Relaxed surfaces of Sr4As2Cd2Se3 (P-3m1)

Miller indices refer to the conventional cell with roughly a = 4.4 Å, c = 36.4 Å. A slab's termination, or an adsorbate's site, needn't be the most stable one. Unless it was free, the lattice is the bulk crystal's, which may come from another functional.

A (0001) slab (4 As, 4 Cd, 6 Se and 8 Sr atoms), relaxed in r2SCAN+rVV10 with the first 16 atoms held:
22
Lattice="4.4353 0 0 -2.2177 3.8411 0 0 0 49.8253" pbc="T T F"
As 0 2.561 12.293
Cd 2.218 1.28 13.179
Cd 0 2.561 15.119
As 2.218 1.28 16.005
Sr 0 0 17.862
Se 0 2.561 19.654
Sr 2.218 1.28 21.447
Se 0 0 23.241
Sr 0 2.561 25.035
Se 2.218 1.28 26.828
Sr 0 0 28.622
Se 0 2.561 30.416
Sr 2.218 1.28 32.21
Se 0 0 34.004
Sr 0 2.561 35.798
Se 2.218 1.28 37.591
Cd 0 2.561 7.917
As 2.218 1.28 8.505
Sr 0 0 10.446
Sr 0 0 39.379
As 0 2.561 41.324
Cd 2.218 1.28 41.916

A (11-20) slab (20 As, 20 Cd, 30 Se and 40 Sr atoms), relaxed in r2SCAN+rVV10:
110
Lattice="7.6822 0 0 0 36.3662 0 0 0 24.2706" pbc="T T F"
As 2.533 1.952 7.509
As 5.341 5.43 7.515
As 2.341 30.936 7.515
As 5.15 34.414 7.509
Sr 0 0 7.741
Se 2.746 9.187 7.721
Se 0.105 12.776 7.745
Se 5.155 16.378 7.75
Se 2.527 19.988 7.75
Se 7.577 23.59 7.745
Se 4.936 27.179 7.721
Sr 0.271 7.366 7.813
Sr 7.411 29 7.813
Cd 5.055 2.785 7.884
Cd 2.836 4.587 7.932
Sr 5.263 10.983 7.882
Sr 2.63 14.575 7.902
Sr 0 18.183 7.901
Sr 5.052 21.791 7.902
Sr 2.419 25.383 7.882
Cd 4.846 31.779 7.932
Cd 2.627 33.582 7.884
Sr 3.841 0 9.778
Sr 3.964 7.365 9.831
Sr 3.718 29.002 9.831
As 6.48 1.797 9.903
Cd 1.387 2.628 9.86
Cd 6.452 4.705 9.86
As 1.36 5.529 9.94
Se 6.542 9.134 9.872
Sr 1.4 10.96 9.852
Se 3.938 12.762 9.926
Sr 6.465 14.572 9.861
Se 1.313 16.376 9.927
Sr 3.841 18.183 9.861
Se 6.37 19.99 9.927
Sr 1.217 21.795 9.861
Se 3.744 23.605 9.926
Sr 6.282 25.406 9.852
Se 1.14 27.233 9.872
As 6.322 30.837 9.94
Cd 1.23 31.661 9.86
Cd 6.295 33.738 9.86
As 1.202 34.569 9.903
Sr 0 0 12.135
As 2.619 1.828 12.135
Cd 5.18 2.711 12.135
Cd 2.688 4.618 12.135
As 5.242 5.515 12.135
Sr 0.152 7.394 12.135
Se 2.713 9.16 12.135
Sr 5.251 10.941 12.135
Se 0.093 12.753 12.135
Sr 2.626 14.565 12.135
Se 5.153 16.375 12.135
Sr 0 18.183 12.135
Se 2.529 19.991 12.135
Sr 5.057 21.801 12.135
Se 7.589 23.614 12.135
Sr 2.432 25.425 12.135
Se 4.969 27.207 12.135
Sr 7.53 28.972 12.135
As 2.44 30.851 12.135
Cd 4.995 31.748 12.135
Cd 2.502 33.655 12.135
As 5.063 34.539 12.135
As 1.36 5.529 14.33
Se 3.938 12.762 14.344
Se 1.313 16.376 14.343
Se 6.37 19.99 14.343
Se 3.744 23.605 14.344
As 6.322 30.837 14.33
As 6.48 1.797 14.367
Cd 1.387 2.628 14.411
Cd 6.452 4.705 14.411
Sr 3.964 7.365 14.439
Se 6.542 9.134 14.398
Sr 1.4 10.96 14.419
Sr 6.465 14.572 14.409
Sr 3.841 18.183 14.41
Sr 1.217 21.795 14.409
Sr 6.282 25.406 14.419
Se 1.14 27.233 14.398
Sr 3.718 29.002 14.439
Cd 1.23 31.661 14.411
Cd 6.295 33.738 14.411
As 1.202 34.569 14.367
Sr 3.841 0 14.493
Cd 2.836 4.587 16.339
Cd 4.846 31.779 16.339
Cd 5.055 2.785 16.387
Sr 5.263 10.983 16.389
Sr 2.63 14.575 16.369
Sr 0 18.183 16.37
Sr 5.052 21.791 16.369
Sr 2.419 25.383 16.389
Cd 2.627 33.582 16.387
Sr 0 0 16.53
Sr 0.271 7.366 16.458
Se 2.746 9.187 16.549
Se 0.105 12.776 16.525
Se 5.155 16.378 16.521
Se 2.527 19.988 16.521
Se 7.577 23.59 16.525
Se 4.936 27.179 16.549
Sr 7.411 29 16.458
As 2.533 1.952 16.761
As 5.341 5.43 16.756
As 2.341 30.936 16.756
As 5.15 34.414 16.761

A (01-17) slab (16 As, 16 Cd, 24 Se and 32 Sr atoms), relaxed in r2SCAN+rVV10 with the first 35 atoms held:
88
Lattice="4.4353 0 0 -2.2177 45.2266 0 0 0 26.935" pbc="T T F"
As 2.218 36.061 11.146
Sr 0 33.809 11.219
As 2.218 31.557 11.292
Cd 0 37.534 11.65
Sr 2.218 25.557 12.543
As 0 27.811 12.469
Sr 2.218 21.152 12.616
Se 0 23.355 12.579
Cd 0 40.617 12.555
Se 0 14.541 12.726
Sr 2.218 16.744 12.69
Se 0 18.948 12.653
Sr 2.218 7.93 12.837
Se 0 10.134 12.8
Sr 2.218 12.337 12.763
Se 0 1.32 12.948
Sr 2.218 3.523 12.911
Se 0 5.726 12.874
Cd 2.218 29.284 12.972
Sr 0 44.344 12.983
As 2.218 42.09 13.058
Cd 2.218 32.367 13.877
As 0 38.344 14.235
Sr 2.218 36.092 14.308
As 0 33.84 14.38
Cd 2.218 39.817 14.738
Sr 0 27.84 15.632
As 2.218 30.095 15.557
Cd 2.218 42.9 15.643
Se 2.218 21.232 15.741
Sr 0 23.435 15.704
Se 2.218 25.638 15.668
Se 2.218 16.824 15.815
Sr 0 19.028 15.778
Sr 0 14.621 15.852
As 0 33.749 8.02
As 0 29.283 8.112
Sr 2.218 31.544 8.119
Cd 2.218 27.862 8.2
Cd 2.218 34.931 8.631
As 2.218 25.432 9.268
Se 2.218 21.041 9.486
Sr 0 23.206 9.489
Se 2.218 12.274 9.627
Se 2.218 16.665 9.557
Sr 0 18.852 9.6
Se 2.218 7.876 9.698
Sr 0 10.084 9.749
Sr 0 14.472 9.673
Se 2.218 3.474 9.77
Sr 0 5.698 9.825
Sr 0 1.317 9.895
Cd 2.218 38.457 9.854
As 0 39.887 9.874
Sr 2.218 42.177 9.949
Se 0 44.31 9.856
Cd 0 26.804 9.986
Cd 0 30.063 10.712
Se 2.218 8.02 15.942
Sr 0 10.22 15.935
Se 2.218 12.421 15.87
Se 2.218 3.619 16.012
Sr 0 5.82 16.022
Sr 0 1.457 16.132
Cd 0 31.577 16.133
As 0 44.319 16.254
Cd 0 34.763 16.873
Sr 0 38.301 17.399
As 2.218 40.533 17.42
Cd 0 41.946 17.487
As 2.218 36.141 17.599
Cd 2.218 0.336 18.726
Sr 2.218 25.65 18.719
Sr 2.218 30.008 18.666
Cd 2.218 33.706 18.683
Sr 2.218 21.269 18.795
Se 0 23.47 18.839
Se 0 27.855 18.773
As 0 32.29 18.765
Sr 2.218 12.497 18.934
Sr 2.218 16.881 18.868
Se 0 19.08 18.911
Sr 2.218 8.12 19.011
Se 0 14.69 18.981
Se 0 5.954 19.128
Se 0 10.313 19.054
Sr 2.218 3.761 19.154
As 0 1.537 19.306

A (01-13) slab (12 As, 12 Cd, 18 Se and 24 Sr atoms), relaxed in r2SCAN+rVV10 with the first 41 atoms held:
66
Lattice="4.4353 0 0 -2.2177 38.1482 0 0 0 30.8693" pbc="T T F"
Se 0 10.331 12.041
Cd 0 35.924 11.99
Se 2.218 21.751 12.452
Sr 2.218 12.427 12.72
As 0 33.229 12.844
As 2.218 37.154 12.943
Sr 0 23.848 13.13
Cd 0 6.009 13.411
Se 0 14.524 13.399
Sr 2.218 1.16 13.604
Se 2.218 25.945 13.809
Cd 2.218 34.46 13.797
Sr 2.218 16.621 14.077
As 0 3.314 14.264
As 2.218 7.239 14.364
Sr 0 28.042 14.488
Se 0 18.718 14.756
Sr 0 9.397 15.023
Cd 2.218 4.545 15.218
Se 2.218 30.137 15.167
Sr 2.218 20.814 15.435
Se 2.218 11.492 15.703
Cd 2.218 37.084 15.652
Sr 0 32.232 15.846
Se 0 22.911 16.113
Sr 0 13.587 16.382
As 2.218 34.39 16.506
As 2.218 0.166 16.605
Sr 2.218 25.008 16.792
Cd 2.218 7.169 17.072
Se 2.218 15.684 17.06
Sr 0 2.321 17.266
Se 0 27.105 17.471
Cd 0 35.62 17.459
Sr 0 17.781 17.739
As 2.218 4.475 17.926
As 0 8.4 18.025
Sr 2.218 29.202 18.149
Se 2.218 19.878 18.418
Se 0 31.298 18.828
Cd 0 5.705 18.879
Sr 0 7.271 7.965
Se 2.218 9.243 8.347
Sr 0 11.374 9.191
Cd 2.218 4.803 9.551
Se 2.218 13.419 9.706
Sr 0 0.215 10.192
As 2.218 2.209 10.414
Sr 0 15.502 10.523
As 0 6 10.654
Se 2.218 17.594 11.075
Sr 2.218 8.245 11.424
Cd 0 3.378 11.587
Sr 0 19.651 11.861
Sr 0 21.965 19.006
Cd 2.218 0.744 19.328
Sr 2.218 33.371 19.424
Se 2.218 24.028 19.791
As 0 35.454 20.216
Sr 0 26.101 20.337
As 0 1.39 20.486
Cd 2.218 36.968 20.486
Se 2.218 28.189 21.159
Sr 0 30.205 21.661
Se 2.218 32.323 22.593
Sr 0 34.222 22.837
